Relaxed structures from a DFT study of Hf on Ni's site at the antiphase boundary on (110) in NiAl (Pm-3m)

They can include metastable forms and reference structures, such as a clean host or a free molecule. Learned potentials proposed many of the starting structures, and made any amorphous part.

A guest at one site (Al72HfNi71), relaxed in r2SCAN:
144
Lattice="0 8.1003 0 -8.5917 0 0 -1.4319 -2.842 24.3886" pbc="T T T"
Al -7.166 0.419 0.939
Al -4.3 0.419 0.938
Al -1.437 0.418 0.939
Ni -8.598 2.441 0.948
Ni -5.732 2.445 0.946
Ni -2.869 2.444 0.949
Al -7.165 4.468 0.949
Al -1.437 4.468 0.949
Ni -8.597 6.493 0.948
Ni -5.733 6.494 0.946
Ni -2.868 6.493 0.948
Al -4.3 4.468 0.952
Ni -5.734 0.403 2.949
Ni -8.597 0.408 2.953
Ni -2.87 0.405 2.951
Al -7.165 2.432 2.963
Al -4.302 2.433 2.962
Al -1.436 2.433 2.963
Ni -8.597 4.456 2.973
Ni -5.74 4.454 2.974
Ni -2.863 4.456 2.974
Al -7.168 6.482 2.963
Al -4.302 6.479 2.96
Al -1.435 6.482 2.963
Al -7.165 0.402 4.971
Al -4.302 0.401 4.959
Al -1.438 0.403 4.971
Ni -8.597 2.43 4.979
Ni -5.736 2.428 4.979
Ni -2.868 2.428 4.976
Al -7.17 4.452 4.997
Al -4.302 4.452 4.985
Al -1.434 4.452 4.997
Ni -8.598 6.48 4.982
Ni -5.739 6.473 4.97
Ni -2.865 6.473 4.97
Ni -8.598 0.4 6.974
Ni -5.718 0.404 6.966
Ni -2.887 0.403 6.965
Al -7.162 2.427 7.001
Al -4.302 2.425 6.998
Al -1.442 2.427 7.001
Ni -8.598 4.441 7.045
Ni -5.726 4.459 7.011
Ni -2.878 4.457 7.011
Al -7.173 6.464 7.003
Al -4.302 6.475 6.984
Al -1.431 6.463 7.003
Al -7.105 0.382 8.929
Al -1.5 0.384 8.925
Al -4.302 0.368 9.034
Ni -5.714 2.399 9.036
Ni -2.893 2.401 9.036
Al -7.152 4.411 9.031
Al -4.302 4.419 9.031
Al -1.452 4.41 9.032
Ni -5.715 6.447 9.002
Ni -2.885 6.447 9.004
Ni -8.597 2.375 9.056
Ni -8.6 6.457 9.106
Al -4.302 2.314 11.042
Al -7.138 2.514 11.04
Al -1.466 2.518 11.038
Al -6.985 6.232 11.036
Al -1.618 6.227 11.039
Al -4.302 6.461 11.027
Ni -5.795 0.347 11.06
Ni -2.807 0.346 11.057
Ni -5.627 4.358 11.088
Ni -2.979 4.358 11.089
Ni -8.594 4.463 11.05
Hf -8.602 0.206 11.227
Ni -7.128 -0.4 13.239
Ni -1.473 -0.405 13.241
Ni -4.299 -0.34 13.189
Al -5.781 1.645 13.237
Al -2.815 1.644 13.235
Ni -4.3 3.608 13.227
Ni -7.13 3.768 13.207
Ni -1.469 3.767 13.207
Al -8.595 5.744 13.226
Al -5.673 5.693 13.276
Al -2.927 5.692 13.279
Al -8.594 1.812 13.38
Al -8.596 -0.348 15.224
Al -5.711 -0.347 15.246
Al -2.888 -0.348 15.246
Ni -4.297 1.673 15.215
Al -8.595 3.734 15.235
Al -5.73 3.691 15.234
Al -2.868 3.692 15.234
Ni -7.138 5.735 15.249
Ni -7.142 1.682 15.283
Ni -1.457 1.681 15.283
Ni -4.301 5.715 15.27
Ni -1.459 5.734 15.25
Ni -7.164 -0.368 17.249
Ni -1.433 -0.368 17.25
Ni -4.299 -0.371 17.262
Al -8.595 1.669 17.269
Al -5.721 1.66 17.274
Al -2.878 1.66 17.274
Ni -7.156 3.696 17.258
Ni -4.299 3.679 17.264
Ni -1.442 3.696 17.259
Al -8.596 5.713 17.257
Al -5.731 5.711 17.276
Al -2.868 5.711 17.275
Al -8.595 -0.372 19.276
Al -5.733 -0.372 19.279
Al -2.866 -0.372 19.28
Ni -7.165 1.652 19.286
Ni -4.3 1.653 19.295
Ni -1.434 1.651 19.284
Al -8.596 3.676 19.279
Al -5.733 3.676 19.282
Al -2.867 3.676 19.282
Ni -7.168 5.7 19.281
Ni -4.299 5.704 19.292
Ni -1.432 5.7 19.28
Al -8.597 -2.406 21.297
Al -5.734 -2.404 21.298
Al -2.867 -2.403 21.299
Ni -7.167 -0.383 21.297
Ni -4.3 -0.376 21.299
Ni -1.433 -0.382 21.296
Al -8.596 1.645 21.302
Al -5.736 1.645 21.302
Al -2.864 1.645 21.303
Ni -7.166 3.671 21.304
Ni -4.3 3.673 21.296
Ni -1.435 3.672 21.303
Ni -7.165 -2.411 23.31
Ni -4.301 -2.414 23.31
Ni -1.436 -2.411 23.31
Al -8.597 -0.386 23.316
Al -5.733 -0.387 23.316
Al -2.868 -0.387 23.316
Ni -7.163 1.641 23.32
Ni -4.301 1.638 23.317
Ni -1.437 1.639 23.323
Al -8.598 3.662 23.318
Al -5.731 3.663 23.317
Al -2.869 3.662 23.317

A guest at one site (Al72HfNi71), relaxed in r2SCAN:
144
Lattice="0 8.1003 0 -8.5917 0 0 -1.4319 -2.842 24.3886" pbc="T T T"
Al -7.165 0.422 0.936
Al -4.301 0.422 0.93
Al -1.436 0.422 0.936
Ni -8.597 2.449 0.919
Ni -5.737 2.45 0.911
Ni -2.865 2.451 0.912
Al -7.167 4.477 0.935
Al -4.301 4.479 0.929
Al -1.435 4.478 0.936
Ni -8.597 6.5 0.953
Ni -5.738 6.5 0.954
Ni -2.865 6.501 0.953
Ni -5.733 0.424 2.949
Ni -2.87 0.424 2.949
Al -7.165 2.454 2.931
Al -4.301 2.452 2.9
Al -1.436 2.454 2.932
Ni -5.732 4.481 2.945
Ni -2.87 4.48 2.944
Ni -8.597 0.432 2.954
Ni -8.597 4.479 2.955
Al -7.168 6.505 2.972
Al -4.301 6.505 2.967
Al -1.434 6.504 2.972
Ni -8.595 2.46 4.93
Ni -5.692 2.459 4.891
Ni -2.911 2.458 4.891
Al -7.164 0.424 4.971
Al -4.302 0.428 4.98
Al -1.438 0.424 4.971
Al -7.163 4.498 4.969
Al -4.301 4.494 4.97
Al -1.44 4.498 4.969
Ni -8.597 6.51 5.027
Ni -5.73 6.513 4.997
Ni -2.871 6.513 4.996
Al -7.04 2.477 6.821
Al -1.562 2.477 6.819
Ni -5.73 0.443 7.015
Ni -2.871 0.443 7.014
Al -4.301 2.46 6.991
Ni -5.705 4.508 7.003
Ni -2.899 4.509 7.003
Al -7.161 6.506 7.013
Al -4.301 6.524 7.01
Al -1.44 6.505 7.013
Ni -8.597 0.487 7.058
Ni -8.596 4.434 7.066
Hf -8.599 2.406 8.991
Ni -5.773 2.425 9.044
Ni -2.829 2.427 9.044
Al -1.556 0.249 9.085
Al -7.046 0.251 9.086
Al -4.301 0.425 9.067
Al -4.301 4.425 9.062
Al -7.064 4.589 9.069
Al -1.538 4.591 9.07
Ni -8.595 6.482 9.055
Ni -5.653 6.469 9.077
Ni -2.952 6.469 9.075
Ni -8.598 0.453 11.035
Al -4.301 2.421 11.049
Ni -8.595 4.4 11.046
Ni -5.699 0.38 11.119
Ni -2.899 0.38 11.118
Ni -5.718 4.454 11.1
Ni -2.885 4.455 11.101
Al -7.174 6.474 11.078
Al -4.301 6.466 11.086
Al -1.428 6.474 11.078
Al -7.077 2.425 11.198
Al -1.526 2.427 11.2
Ni -7.17 -0.376 13.216
Ni -4.302 -0.404 13.239
Ni -1.429 -0.378 13.216
Ni -4.299 3.665 13.22
Al -8.597 1.634 13.287
Al -5.711 1.62 13.296
Al -2.89 1.618 13.297
Ni -7.153 3.673 13.26
Ni -1.45 3.672 13.261
Al -8.596 5.676 13.251
Al -5.736 5.686 13.264
Al -2.864 5.687 13.263
Al -8.596 -0.396 15.224
Al -5.736 -0.399 15.233
Al -2.864 -0.399 15.232
Al -8.596 3.658 15.242
Al -5.726 3.658 15.242
Al -2.875 3.657 15.242
Ni -7.166 5.683 15.239
Ni -4.3 5.681 15.245
Ni -1.435 5.683 15.239
Ni -7.16 1.63 15.259
Ni -4.301 1.627 15.261
Ni -1.44 1.63 15.259
Ni -7.166 -0.428 17.247
Ni -4.299 -0.421 17.248
Ni -1.434 -0.428 17.248
Al -8.596 1.607 17.267
Al -5.733 1.608 17.272
Al -2.868 1.608 17.272
Ni -7.164 3.624 17.259
Ni -4.3 3.63 17.26
Ni -1.436 3.624 17.258
Al -8.595 5.656 17.261
Al -5.734 5.658 17.261
Al -2.867 5.658 17.261
Al -8.596 -0.41 19.268
Al -5.732 -0.408 19.267
Al -2.869 -0.408 19.269
Ni -7.167 1.615 19.285
Ni -4.3 1.619 19.286
Ni -1.435 1.615 19.282
Al -8.597 3.642 19.277
Al -5.734 3.642 19.277
Al -2.867 3.642 19.278
Ni -7.164 5.668 19.28
Ni -4.3 5.668 19.276
Ni -1.437 5.668 19.278
Al -8.598 -2.423 21.292
Al -5.732 -2.423 21.291
Al -2.868 -2.424 21.291
Ni -7.165 -0.395 21.281
Ni -4.301 -0.398 21.283
Ni -1.436 -0.394 21.281
Al -8.598 1.629 21.294
Al -5.733 1.628 21.294
Al -2.867 1.629 21.293
Ni -7.163 3.656 21.297
Ni -4.301 3.652 21.296
Ni -1.437 3.657 21.299
Ni -7.166 -2.421 23.305
Ni -4.299 -2.421 23.304
Ni -1.437 -2.421 23.308
Al -8.599 -0.396 23.296
Al -5.732 -0.396 23.296
Al -2.867 -0.396 23.296
Ni -7.165 1.628 23.304
Ni -4.3 1.629 23.307
Ni -1.437 1.626 23.308
Al -8.597 3.654 23.315
Al -5.733 3.655 23.317
Al -2.868 3.654 23.315

A guest at one site (Al72HfNi71), relaxed in r2SCAN:
144
Lattice="0 8.1003 0 -8.5917 0 0 -1.4319 -2.842 24.3886" pbc="T T T"
Al -7.162 0.427 0.914
Al -4.3 0.428 0.895
Al -1.439 0.428 0.914
Ni -8.596 2.448 0.926
Ni -5.736 2.457 0.923
Ni -2.865 2.458 0.922
Al -7.17 4.479 0.944
Al -4.301 4.48 0.935
Al -1.431 4.479 0.944
Ni -8.597 6.507 0.93
Ni -5.736 6.501 0.926
Ni -2.865 6.501 0.927
Ni -8.596 0.43 2.913
Ni -5.703 0.431 2.9
Ni -2.896 0.43 2.902
Al -7.167 2.465 2.945
Al -4.3 2.461 2.934
Al -1.434 2.465 2.946
Al -7.166 6.498 2.95
Al -4.3 6.5 2.942
Ni -8.597 4.482 2.999
Ni -5.73 4.481 2.963
Ni -2.87 4.479 2.963
Al -1.434 6.497 2.951
Al -7.07 0.436 4.839
Al -1.529 0.437 4.844
Al -4.3 0.432 4.981
Ni -8.596 2.413 5.031
Ni -5.708 2.466 4.958
Ni -2.896 2.466 4.958
Al -7.16 4.486 4.98
Al -4.3 4.486 4.975
Al -1.441 4.486 4.981
Ni -5.713 6.504 4.972
Ni -2.888 6.505 4.972
Ni -8.595 6.559 5.044
Ni -5.78 0.436 7.038
Ni -2.826 0.437 7.038
Al -4.3 2.423 7.021
Al -7.055 2.612 7.007
Al -1.547 2.605 7.007
Ni -8.601 4.489 7.031
Ni -5.64 4.483 7.036
Ni -2.957 4.484 7.035
Al -7.05 6.352 7.031
Al -1.551 6.359 7.031
Al -4.301 6.534 7.027
Hf -8.589 0.432 7.073
Ni -8.597 2.36 9.021
Ni -8.597 6.522 9.027
Al -4.301 0.393 9.093
Ni -5.729 2.419 9.069
Ni -2.878 2.419 9.071
Al -7.166 4.443 9.086
Al -4.301 4.429 9.094
Al -1.437 4.444 9.087
Ni -5.703 6.45 9.091
Ni -2.899 6.452 9.09
Al -7.039 0.378 9.26
Al -1.562 0.379 9.253
Ni -8.598 0.387 11.128
Al -7.17 2.427 11.068
Al -4.302 2.416 11.065
Al -1.433 2.426 11.067
Ni -8.597 4.442 11.069
Ni -5.734 4.428 11.09
Ni -2.868 4.427 11.09
Al -7.168 6.446 11.071
Al -4.301 6.444 11.077
Al -1.435 6.447 11.071
Ni -5.689 0.367 11.173
Ni -2.912 0.367 11.171
Ni -7.17 -0.392 13.226
Ni -4.301 -0.399 13.243
Ni -1.433 -0.392 13.226
Ni -7.166 3.673 13.21
Ni -4.302 3.668 13.216
Ni -1.436 3.672 13.209
Al -8.597 1.636 13.26
Al -5.731 1.638 13.271
Al -2.87 1.638 13.27
Al -8.597 5.68 13.255
Al -5.735 5.683 13.258
Al -2.867 5.683 13.257
Al -8.597 -0.392 15.225
Al -5.736 -0.391 15.228
Al -2.866 -0.39 15.228
Ni -7.168 1.633 15.24
Ni -4.301 1.637 15.245
Ni -1.433 1.634 15.239
Al -8.596 3.658 15.218
Al -5.735 3.659 15.218
Al -2.867 3.659 15.217
Ni -7.167 5.681 15.236
Ni -4.3 5.687 15.235
Ni -1.436 5.682 15.237
Ni -7.166 -0.418 17.244
Ni -4.3 -0.411 17.246
Ni -1.435 -0.418 17.243
Ni -7.164 3.637 17.24
Ni -4.3 3.639 17.232
Ni -1.437 3.637 17.238
Al -8.597 1.617 17.258
Al -5.734 1.618 17.256
Al -2.867 1.617 17.257
Al -8.597 5.665 17.252
Al -5.733 5.667 17.25
Al -2.869 5.668 17.252
Al -8.597 -0.399 19.264
Al -5.733 -0.401 19.264
Al -2.868 -0.4 19.264
Ni -7.163 1.626 19.275
Ni -4.301 1.622 19.276
Ni -1.437 1.625 19.276
Al -8.597 3.648 19.262
Al -5.732 3.649 19.261
Al -2.868 3.648 19.261
Ni -7.164 5.676 19.265
Ni -4.301 5.673 19.265
Ni -1.437 5.675 19.265
Al -8.598 -2.418 21.275
Al -5.732 -2.419 21.275
Al -2.868 -2.418 21.275
Ni -7.164 -0.391 21.281
Ni -4.301 -0.392 21.284
Ni -1.438 -0.392 21.284
Al -8.597 1.633 21.287
Al -5.733 1.633 21.291
Al -2.868 1.633 21.287
Ni -7.165 3.659 21.281
Ni -4.3 3.658 21.281
Ni -1.437 3.661 21.284
Ni -7.166 -2.417 23.279
Ni -4.299 -2.415 23.28
Ni -1.437 -2.417 23.285
Al -8.597 -0.39 23.299
Al -5.733 -0.389 23.297
Al -2.867 -0.39 23.299
Ni -7.17 1.632 23.309
Ni -4.296 1.634 23.308
Ni -1.436 1.632 23.308
Al -8.597 3.657 23.3
Al -5.733 3.657 23.298
Al -2.868 3.657 23.3

A guest at one site (Al72HfNi71), relaxed in r2SCAN:
144
Lattice="0 8.1003 0 -8.5917 0 0 -1.4319 -2.842 24.3886" pbc="T T T"
Al -7.059 0.411 0.77
Al -1.542 0.412 0.771
Al -4.301 0.414 0.924
Ni -5.716 2.445 0.931
Ni -2.889 2.446 0.929
Al -7.162 4.462 0.93
Al -4.301 4.462 0.922
Al -1.44 4.463 0.93
Ni -5.711 6.48 0.922
Ni -2.891 6.481 0.922
Ni -8.597 2.389 0.992
Ni -8.595 6.535 0.982
Hf -8.596 0.415 2.974
Ni -5.777 0.413 2.982
Ni -2.826 0.415 2.981
Al -4.301 2.411 2.98
Al -7.054 2.591 2.986
Al -1.549 2.591 2.983
Ni -8.598 4.464 2.982
Ni -5.644 4.465 2.982
Ni -2.958 4.466 2.98
Al -7.054 6.338 2.973
Al -1.547 6.34 2.972
Al -4.301 6.521 2.975
Al -4.301 0.425 5.038
Ni -8.599 2.407 4.97
Ni -5.71 2.458 5.034
Ni -2.894 2.458 5.034
Al -7.161 4.475 5.032
Al -4.301 4.48 5.041
Al -1.442 4.476 5.032
Ni -8.598 6.546 4.963
Ni -5.716 6.496 5.023
Ni -2.884 6.497 5.022
Al -7.067 0.43 5.189
Al -1.536 0.43 5.188
Ni -8.598 4.486 7.015
Ni -8.599 0.436 7.114
Ni -5.703 0.439 7.129
Ni -2.9 0.438 7.13
Al -7.165 2.466 7.06
Al -4.301 2.463 7.065
Al -1.438 2.466 7.06
Ni -5.729 4.49 7.054
Ni -2.875 4.489 7.054
Al -7.166 6.495 7.055
Al -4.301 6.502 7.058
Al -1.437 6.495 7.056
Al -7.164 0.407 9.11
Al -4.301 0.407 9.131
Al -1.439 0.407 9.11
Ni -8.597 2.428 9.08
Ni -5.735 2.434 9.086
Ni -2.866 2.434 9.087
Al -7.169 4.457 9.074
Al -4.301 4.458 9.083
Al -1.432 4.458 9.074
Ni -8.596 6.487 9.074
Ni -5.735 6.48 9.081
Ni -2.868 6.48 9.08
Ni -8.596 0.399 11.106
Ni -5.733 0.395 11.112
Ni -2.867 0.397 11.112
Al -7.166 2.432 11.059
Al -4.301 2.433 11.061
Al -1.436 2.432 11.06
Ni -8.596 4.449 11.08
Ni -5.737 4.451 11.08
Ni -2.863 4.451 11.079
Al -7.167 6.478 11.054
Al -4.3 6.475 11.057
Al -1.435 6.478 11.053
Ni -7.168 -0.379 13.211
Ni -4.3 -0.377 13.213
Ni -1.433 -0.379 13.209
Al -8.596 1.646 13.247
Al -5.732 1.644 13.248
Al -2.867 1.645 13.249
Ni -7.163 3.678 13.205
Ni -4.301 3.682 13.2
Ni -1.438 3.679 13.204
Al -8.596 5.693 13.237
Al -5.733 5.696 13.236
Al -2.867 5.696 13.237
Al -8.597 -0.381 15.208
Al -5.732 -0.383 15.207
Al -2.866 -0.382 15.207
Ni -7.163 1.645 15.225
Ni -4.3 1.64 15.226
Ni -1.436 1.645 15.227
Al -8.596 3.667 15.203
Al -5.732 3.667 15.203
Al -2.868 3.667 15.203
Ni -7.163 5.694 15.212
Ni -4.301 5.691 15.213
Ni -1.435 5.694 15.211
Ni -7.164 -0.415 17.224
Ni -4.298 -0.414 17.226
Ni -1.436 -0.417 17.227
Al -8.597 1.617 17.242
Al -5.733 1.618 17.245
Al -2.867 1.617 17.242
Ni -7.165 3.637 17.221
Ni -4.299 3.636 17.22
Ni -1.436 3.638 17.224
Al -8.597 5.668 17.226
Al -5.732 5.668 17.226
Al -2.867 5.667 17.226
Al -8.597 -0.403 19.246
Al -5.733 -0.402 19.242
Al -2.867 -0.403 19.246
Al -8.597 3.644 19.244
Al -5.732 3.643 19.24
Al -2.868 3.644 19.244
Ni -7.167 5.67 19.231
Ni -4.298 5.672 19.232
Ni -1.436 5.67 19.237
Ni -7.17 1.62 19.268
Ni -4.296 1.622 19.267
Ni -1.436 1.62 19.267
Al -8.595 -2.425 21.248
Al -5.733 -2.426 21.225
Al -2.87 -2.426 21.248
Ni -7.166 -0.395 21.26
Ni -4.299 -0.395 21.259
Ni -1.437 -0.402 21.267
Al -8.602 1.624 21.284
Al -5.733 1.625 21.276
Al -2.864 1.625 21.284
Ni -7.167 3.648 21.256
Ni -4.299 3.648 21.257
Ni -1.437 3.655 21.261
Ni -7.131 -2.429 23.221
Ni -4.334 -2.43 23.223
Ni -1.436 -2.43 23.243
Al -8.597 -0.394 23.285
Al -5.733 -0.398 23.284
Al -2.869 -0.394 23.286
Ni -7.162 1.621 23.301
Ni -4.303 1.62 23.3
Ni -1.437 1.62 23.336
Al -8.597 3.637 23.281
Al -5.733 3.64 23.278
Al -2.869 3.636 23.282

A guest at one site (Al72HfNi71), relaxed in r2SCAN:
144
Lattice="0 8.1003 0 -8.5917 0 0 -1.4319 -2.842 24.3886" pbc="T T T"
Al -7.051 0.263 0.956
Al -1.55 0.264 0.955
Al -4.301 0.444 0.953
Hf -8.596 2.437 0.95
Ni -5.776 2.439 0.956
Ni -2.827 2.441 0.954
Al -4.301 4.436 0.952
Al -7.054 4.614 0.954
Al -1.548 4.614 0.952
Ni -8.597 6.491 0.954
Ni -5.644 6.489 0.96
Ni -2.958 6.49 0.959
Ni -8.597 0.463 2.947
Ni -8.598 4.414 2.947
Ni -5.711 0.405 3.012
Ni -2.889 0.406 3.012
Al -4.301 2.439 3.008
Ni -5.712 4.469 3.01
Ni -2.89 4.469 3.009
Al -7.162 6.489 3.002
Al -4.301 6.489 3.012
Al -1.439 6.489 3.002
Al -7.062 2.44 3.158
Al -1.541 2.44 3.158
Al -7.166 0.41 5.04
Al -4.301 0.415 5.046
Al -1.436 0.41 5.041
Al -7.165 4.481 5.039
Al -4.3 4.477 5.045
Al -1.437 4.48 5.04
Ni -8.597 6.494 4.98
Ni -5.731 6.496 5.015
Ni -2.871 6.495 5.015
Ni -8.598 2.446 5.071
Ni -5.699 2.447 5.089
Ni -2.903 2.445 5.09
Al -7.17 6.5 7.035
Al -4.301 6.5 7.042
Al -1.431 6.5 7.035
Ni -8.597 0.435 7.064
Ni -5.736 0.428 7.073
Ni -2.867 0.428 7.071
Al -7.164 2.451 7.067
Al -4.301 2.45 7.09
Al -1.438 2.45 7.067
Ni -8.597 4.478 7.065
Ni -5.735 4.485 7.07
Ni -2.867 4.485 7.071
Al -7.167 0.403 9.083
Al -4.301 0.403 9.086
Al -1.435 0.403 9.083
Ni -8.597 2.43 9.081
Ni -5.736 2.428 9.086
Ni -2.865 2.428 9.088
Al -7.167 4.456 9.084
Al -4.3 4.456 9.087
Al -1.435 4.456 9.084
Ni -8.597 6.48 9.058
Ni -5.737 6.479 9.059
Ni -2.864 6.481 9.057
Al -7.166 6.479 11.043
Al -4.3 6.478 11.04
Al -1.436 6.48 11.043
Ni -8.595 0.402 11.081
Ni -5.733 0.398 11.081
Ni -2.869 0.399 11.082
Al -7.166 2.429 11.055
Al -4.302 2.429 11.055
Al -1.435 2.429 11.056
Ni -8.597 4.447 11.085
Ni -5.733 4.448 11.084
Ni -2.865 4.447 11.085
Ni -7.167 -0.372 13.188
Ni -4.301 -0.375 13.189
Ni -1.436 -0.372 13.188
Al -8.597 1.647 13.236
Al -5.732 1.645 13.235
Al -2.869 1.646 13.235
Ni -7.163 3.677 13.201
Ni -4.302 3.676 13.202
Ni -1.437 3.675 13.204
Al -8.597 5.694 13.23
Al -5.732 5.696 13.23
Al -2.867 5.694 13.23
Al -8.598 -0.382 15.186
Al -5.732 -0.383 15.185
Al -2.867 -0.383 15.185
Ni -7.163 1.642 15.211
Ni -4.3 1.642 15.214
Ni -1.438 1.641 15.214
Al -8.597 3.667 15.202
Al -5.733 3.668 15.204
Al -2.868 3.668 15.201
Ni -7.165 5.694 15.208
Ni -4.3 5.694 15.208
Ni -1.435 5.695 15.21
Ni -7.166 -0.411 17.192
Ni -4.298 -0.411 17.193
Ni -1.436 -0.411 17.2
Al -8.598 1.621 17.228
Al -5.733 1.623 17.225
Al -2.867 1.622 17.229
Ni -7.17 3.638 17.229
Ni -4.295 3.639 17.227
Ni -1.436 3.638 17.228
Al -8.597 5.668 17.227
Al -5.733 5.667 17.224
Al -2.867 5.668 17.227
Al -8.594 -0.401 19.22
Al -5.733 -0.403 19.196
Al -2.87 -0.402 19.22
Ni -7.166 1.627 19.239
Ni -4.299 1.627 19.238
Ni -1.437 1.621 19.246
Al -5.732 3.649 19.247
Ni -7.166 5.67 19.239
Ni -4.299 5.67 19.239
Ni -1.437 5.677 19.244
Al -8.601 3.648 19.254
Al -2.864 3.649 19.254
Ni -7.131 -0.394 21.198
Ni -4.335 -0.394 21.199
Ni -1.436 -0.395 21.22
Al -8.597 -2.431 21.259
Al -5.733 -2.427 21.256
Al -2.868 -2.431 21.259
Al -8.597 1.638 21.259
Al -5.733 1.636 21.255
Al -2.868 1.638 21.26
Ni -7.163 3.657 21.277
Ni -4.302 3.656 21.278
Ni -1.437 3.656 21.31
Al -8.489 -0.397 23.135
Al -2.976 -0.397 23.134
Ni -7.145 -2.43 23.285
Ni -4.319 -2.43 23.285
Ni -1.436 -2.376 23.348
Al -5.733 -0.399 23.287
Ni -7.144 1.634 23.283
Ni -4.324 1.635 23.282
Ni -1.436 1.575 23.349
Al -8.593 3.651 23.294
Al -5.733 3.653 23.288
Al -2.872 3.651 23.295
